Relaxed structures from a DFT study of the reaction Ge-S + H2O → Ge-OH + H-S of one molecule with one Ge-S bond in amorphous GeS2

They can include metastable forms, forms that only their symmetry keeps from distorting, and reference structures, such as a clean host or a free molecule. Many lattices were held, and may come from another functional. Learned potentials proposed many of the starting structures, and made any amorphous part.

A cell of the film with the gas or its products, at a minimum along the reaction's path (34 Ge, 2 H, 1 O and 68 S atoms), relaxed in r2SCAN+rVV10:
105
Lattice="13.929 0.1517 0.3745 0.147 13.489 0.2666 0.3714 0.2651 14.7419" pbc="T T T"
S 8.306 0.457 0.235
Ge 8.777 6.304 0.443
Ge 6.296 1.169 0.666
S 12.024 2.136 0.912
S 3.095 2.784 0.931
S 1.416 10.829 0.885
H 7.01 11.238 1.318
S 10.061 7.812 1.483
S 4.721 5.78 1.661
Ge 2.686 6.679 1.73
H 5.52 11.149 1.757
O 6.361 11.582 1.971
S 13.189 8.399 2.084
S 8.322 5.02 2.226
Ge 0.953 9.424 2.546
S 1.05 0.737 2.597
S 1.288 5.179 2.604
Ge 12.784 1.054 2.717
S 11.853 12.599 2.72
S 5.905 1.71 2.802
S 11.86 5.031 2.785
Ge 10.003 6.228 3.06
S 2.845 8.39 3.148
Ge 13.389 6.538 3.284
S 7.148 8.839 3.381
S 10.732 9.791 4.2
S 3.056 3.017 4.445
S 6.077 7.426 4.427
S 0.469 10.588 4.4
S 8.155 12.426 4.427
Ge 6.169 13.451 4.413
Ge 12.278 11.354 4.511
S 4.817 11.665 4.538
Ge 1.332 1.634 4.624
Ge 6.832 10.655 4.649
S 11.956 1.807 4.679
S 9.65 6.727 5.206
S 13.431 3.019 5.419
S 13.349 7.17 5.42
Ge 11.357 8.131 5.525
S 5.753 1.124 6.059
S 5.421 4.7 6.123
S 2.083 13.349 6.107
S 11.726 12.402 6.426
Ge 3.373 3.859 6.477
Ge 6.272 8.025 6.603
S 7.331 9.946 6.723
S 1.922 5.528 6.795
Ge 3.78 0.555 6.911
S 4.153 8.571 7.147
S 9.599 3.827 7.722
S 11.358 8.604 7.702
Ge 11.697 10.777 7.94
S 7.465 6.771 8.028
S 3.157 2.351 8.108
Ge 3.108 6.894 8.122
Ge 6.059 5.069 8.221
S 4.477 12.14 8.181
S 8.425 0.38 8.902
S 13.822 10.857 8.907
S 12.043 0.78 9.172
Ge 8.523 2.567 9.226
S 12.743 4.426 9.215
S 1.491 7.927 9.295
S 6.425 3.256 9.457
S 4.363 5.695 9.504
Ge 10.577 4.545 9.606
S 10.26 10.995 9.585
Ge 13.816 12.882 9.593
Ge 3.184 11.791 9.941
S 9.858 6.545 10.252
Ge 10.356 13.113 10.301
S 1.616 13.441 10.275
S 1.715 4.553 10.367
Ge 2.589 9.442 10.518
S 4.589 8.626 10.929
S 9.78 2.993 11.008
Ge 13.51 4.555 11.315
S 7.525 10.071 11.569
S 4.502 12.293 11.695
S 3.715 2.195 12.007
S 12.887 2.594 12.224
S 13.056 6.544 12.202
Ge 5.384 10.292 12.158
Ge 2.693 4.146 12.309
Ge 10.84 6.697 12.254
S 1.401 9.989 12.352
S 10.576 13.176 12.444
S 10.701 8.836 12.802
S 4.335 5.528 12.876
Ge 8.317 12.887 13.321
Ge 8.604 9.349 13.408
S 10.134 5.198 13.744
S 1.1 4.358 13.875
S 1.383 0.565 14.022
Ge 3.443 1.485 14.088
Ge 14.033 2.537 14.145
S 7.442 7.605 14.202
Ge 2.663 9.631 14.173
S 4.895 9.924 14.299
S 6.806 3.465 14.403
S 2.18 7.505 14.504
S 8.974 11.04 14.729
Ge 4.89 4.491 14.789
S 5.184 13.54 14.866

A cell of the film with the gas or its products, at a minimum along the reaction's path (34 Ge, 2 H, 1 O and 68 S atoms), relaxed in r2SCAN+rVV10:
105
Lattice="13.929 0.1517 0.3745 0.147 13.489 0.2666 0.3714 0.2651 14.7419" pbc="T T T"
Ge 4.503 4.365 0.214
S 8.289 0.408 0.288
S 4.88 13.331 0.39
Ge 8.891 6.19 0.469
Ge 6.359 1.297 0.76
S 11.93 2.175 0.998
S 13.811 10.951 1.01
S 3.152 2.885 1.163
Ge 2.628 7.107 1.539
S 10.111 7.725 1.528
S 4.679 6.149 1.579
S 13.087 8.176 2.18
S 8.478 4.901 2.267
Ge 0.548 9.621 2.415
S 2.721 9.067 2.615
S 0.925 0.897 2.682
S 1.611 5.53 2.773
Ge 12.653 1.199 2.879
S 6.087 1.807 2.929
S 12.032 4.947 2.948
S 11.597 12.809 2.947
Ge 10.148 6.14 3.098
S 7.275 8.791 3.402
Ge 13.518 6.488 3.502
S 4.931 11.635 4.194
S 10.707 9.804 4.253
S 8.204 12.395 4.308
S 6.023 7.516 4.411
S 0.308 10.704 4.353
Ge 6.228 13.446 4.401
S 3.052 3.009 4.558
Ge 6.91 10.621 4.628
Ge 12.109 11.476 4.644
Ge 1.257 1.724 4.726
S 11.909 1.945 4.879
S 9.747 6.685 5.232
S 13.406 3.141 5.603
S 13.41 7.236 5.597
Ge 11.389 8.158 5.589
S 5.734 0.916 6.134
S 1.929 13.383 6.142
S 5.488 4.59 6.2
Ge 3.459 3.741 6.618
Ge 6.346 7.977 6.611
S 11.58 12.434 6.603
S 7.32 9.962 6.729
Ge 3.708 0.385 6.904
S 2.025 5.4 7.03
S 4.25 8.448 7.252
S 9.748 3.805 7.789
S 11.292 8.653 7.761
S 4.041 11.76 7.884
S 7.599 6.697 7.976
Ge 11.826 10.781 8.052
S 3.269 2.166 8.208
Ge 6.199 4.988 8.268
Ge 3.263 6.786 8.3
S 14.071 10.861 8.699
S 8.707 0.283 8.971
Ge 8.703 2.484 9.263
S 12.857 4.348 9.287
S 12.329 0.725 9.423
S 6.586 3.127 9.446
S 1.651 7.845 9.42
S 4.578 5.615 9.646
Ge 10.696 4.517 9.69
Ge 14.071 12.769 9.677
S 10.675 10.944 9.913
Ge 3.413 11.66 9.997
S 9.981 6.513 10.358
S 1.844 4.399 10.473
Ge 10.603 13.092 10.482
S 1.842 13.282 10.451
Ge 2.569 9.428 10.719
S 9.899 2.946 11.074
S 5.268 12.213 11.131
S 7.86 9.716 11.315
Ge 13.625 4.49 11.379
S 4.451 8.544 11.491
S 0.715 9.766 11.975
Ge 5.813 10.224 11.989
S 13.234 6.523 12.181
S 3.822 2.166 12.279
Ge 11.03 6.657 12.337
S 12.96 2.587 12.37
Ge 2.717 4.086 12.474
S 10.655 13.175 12.644
S 4.25 5.575 13.03
S 10.909 8.783 12.961
Ge 8.751 9.225 13.327
Ge 8.347 12.897 13.32
S 10.403 5.13 13.834
O 5.847 10.125 13.777
S 3.226 11.486 13.792
S 1.133 4.4 14.034
Ge 1.647 9.981 14.001
S 7.611 7.441 14.104
H 4.299 10.703 14.127
S 2.17 7.815 14.249
H 6.613 10.573 14.214
S 1.392 0.65 14.272
Ge 14.029 2.603 14.337
Ge 3.472 1.528 14.367
S 6.814 3.613 14.537
S 8.716 10.937 14.708

A cell of the film after the reaction (34 Ge, 2 H, 1 O and 68 S atoms), relaxed in r2SCAN+rVV10:
105
Lattice="13.929 0.1517 0.3745 0.147 13.489 0.2666 0.3714 0.2651 14.7419" pbc="T T T"
S 3.069 11.013 0.303
Ge 8.766 6.239 0.406
Ge 6.466 1.363 0.678
S 12.09 2.092 0.975
S 3.178 2.78 1.075
S 13.858 10.861 1.153
S 10.004 7.739 1.492
S 4.572 6.013 1.684
Ge 2.489 6.893 1.656
S 8.253 4.982 2.2
S 12.958 8.084 2.184
Ge 0.453 9.446 2.555
S 1.055 0.69 2.67
S 1.332 5.239 2.652
Ge 12.787 1.082 2.846
S 6.149 1.855 2.844
S 11.753 4.858 2.95
S 11.622 12.765 2.922
S 2.513 8.676 3.001
Ge 9.946 6.16 3.07
S 7.145 8.785 3.34
Ge 13.314 6.339 3.454
S 4.924 11.719 4.14
S 10.612 9.775 4.21
S 8.213 12.377 4.154
Ge 6.278 13.493 4.313
S 5.905 7.561 4.423
S 3.146 3.022 4.501
Ge 6.874 10.649 4.537
Ge 12.026 11.426 4.64
Ge 1.421 1.633 4.666
S 12.056 1.836 4.839
S 14.108 10.713 4.854
S 9.556 6.717 5.201
S 13.558 3.049 5.517
Ge 11.267 8.116 5.546
S 13.24 7.087 5.558
S 5.885 0.998 6.05
S 2.176 13.321 6.107
S 5.519 4.68 6.172
Ge 3.485 3.828 6.551
Ge 6.307 8.054 6.605
S 7.318 10.022 6.645
S 11.432 12.396 6.572
Ge 3.889 0.481 6.902
S 2.052 5.5 6.955
S 4.243 8.568 7.338
S 11.221 8.629 7.721
S 9.758 3.832 7.763
S 7.572 6.798 7.99
Ge 11.744 10.756 8.008
S 3.323 2.266 8.145
S 4.531 12.006 8.101
Ge 6.199 5.062 8.254
Ge 3.246 6.857 8.307
S 14.007 10.854 8.641
S 8.656 0.317 8.965
Ge 8.702 2.524 9.241
S 12.276 0.754 9.294
S 12.87 4.388 9.286
S 6.596 3.2 9.431
S 1.645 7.866 9.515
S 4.559 5.651 9.628
Ge 14.007 12.792 9.553
Ge 10.706 4.541 9.665
S 10.649 10.956 9.895
Ge 3.378 11.719 9.968
S 9.981 6.533 10.331
S 1.79 13.345 10.276
S 1.834 4.429 10.435
Ge 10.586 13.117 10.421
Ge 2.634 9.469 10.732
S 9.914 2.966 11.047
S 7.822 9.94 11.285
Ge 13.625 4.484 11.389
S 4.516 8.59 11.484
S 4.813 12.291 11.605
Ge 5.77 10.33 12.03
S 3.897 2.193 12.16
S 1.031 10.073 12.188
S 12.995 2.536 12.321
S 13.197 6.491 12.255
Ge 10.986 6.661 12.332
Ge 2.761 4.087 12.406
S 10.717 13.196 12.578
S 10.875 8.801 12.916
S 4.255 5.593 13.021
Ge 8.727 9.307 13.275
Ge 8.415 12.969 13.281
S 10.293 5.148 13.812
O 5.901 10.162 13.804
S 1.179 4.307 13.97
S 7.538 7.528 13.998
S 1.528 0.524 14.12
Ge 3.574 1.474 14.23
H 6.671 10.628 14.222
Ge 14.138 2.477 14.251
Ge 1.878 9.971 14.279
S 2.14 7.751 14.364
S 6.826 3.672 14.455
H 4.557 10.664 14.522
S 8.759 11 14.681
Ge 4.858 4.6 14.933
S 8.786 0.781 14.952
S 5.43 13.627 14.98

A cell of the film after the gas was taken out (34 Ge and 68 S atoms), relaxed in r2SCAN+rVV10:
102
Lattice="13.929 0.1517 0.3745 0.147 13.489 0.2666 0.3714 0.2651 14.7419" pbc="T T T"
S 8.304 0.437 0.295
Ge 8.771 6.287 0.479
Ge 6.351 1.28 0.689
S 1.356 10.827 0.906
S 12.063 2.133 0.977
S 3.147 2.81 0.983
S 10.057 7.799 1.514
S 4.728 5.809 1.698
Ge 2.685 6.698 1.768
S 13.181 8.374 2.137
S 8.329 5.005 2.268
S 1.104 0.743 2.603
Ge 0.934 9.426 2.579
S 1.312 5.186 2.666
Ge 12.832 1.055 2.779
S 6.028 1.85 2.831
S 11.872 5.018 2.843
S 11.87 12.615 2.797
Ge 10.012 6.217 3.092
S 2.837 8.414 3.178
Ge 13.4 6.525 3.348
S 7.225 8.836 3.341
S 4.91 11.726 4.123
S 10.739 9.795 4.247
S 8.199 12.428 4.189
Ge 6.241 13.513 4.328
S 6.049 7.514 4.389
S 0.469 10.578 4.449
S 3.16 3.003 4.456
Ge 6.868 10.686 4.535
Ge 1.425 1.63 4.627
Ge 12.283 11.355 4.581
S 12.055 1.796 4.765
S 9.645 6.723 5.234
S 13.539 3.019 5.466
S 13.344 7.163 5.484
Ge 11.351 8.125 5.569
S 5.862 0.998 6.075
S 5.495 4.695 6.148
S 2.18 13.319 6.064
Ge 3.449 3.847 6.493
S 11.733 12.392 6.503
Ge 6.253 8.097 6.571
S 7.248 10.067 6.656
S 1.967 5.493 6.803
Ge 3.844 0.519 6.899
S 4.127 8.582 7.128
S 11.312 8.587 7.746
S 9.614 3.859 7.813
S 7.468 6.878 8.021
Ge 11.631 10.761 8.008
S 3.251 2.318 8.107
Ge 3.116 6.896 8.128
Ge 6.103 5.135 8.244
S 4.498 12.111 8.203
S 8.373 0.413 8.996
S 13.716 10.809 9.062
S 11.976 0.742 9.311
Ge 8.532 2.598 9.314
S 12.748 4.442 9.3
S 1.491 7.918 9.299
S 6.459 3.356 9.536
S 4.38 5.719 9.512
S 10.118 10.977 9.581
Ge 10.584 4.572 9.702
Ge 13.743 12.842 9.717
Ge 3.168 11.782 9.949
S 9.859 6.574 10.338
S 1.605 13.447 10.254
S 1.733 4.535 10.423
Ge 10.272 13.06 10.392
Ge 2.571 9.435 10.545
S 4.574 8.634 10.965
S 9.79 3.005 11.097
Ge 13.526 4.588 11.395
S 7.5 10.063 11.618
S 4.476 12.301 11.704
S 3.783 2.195 12.086
Ge 5.36 10.305 12.2
S 12.904 2.622 12.302
S 13.076 6.596 12.258
Ge 10.853 6.754 12.337
Ge 2.726 4.137 12.359
S 1.379 9.977 12.375
S 10.496 13.033 12.533
S 4.341 5.557 12.901
S 10.659 8.895 12.903
Ge 8.207 12.85 13.414
Ge 8.529 9.359 13.497
S 10.204 5.212 13.807
S 1.139 4.367 13.93
S 1.428 0.573 14.062
Ge 3.493 1.483 14.167
Ge 14.07 2.547 14.21
S 7.433 7.525 14.192
Ge 2.654 9.645 14.203
S 4.869 10.008 14.349
S 6.834 3.538 14.379
S 2.181 7.513 14.54
Ge 4.908 4.536 14.815
S 8.618 11.008 14.903
S 5.26 13.568 14.994
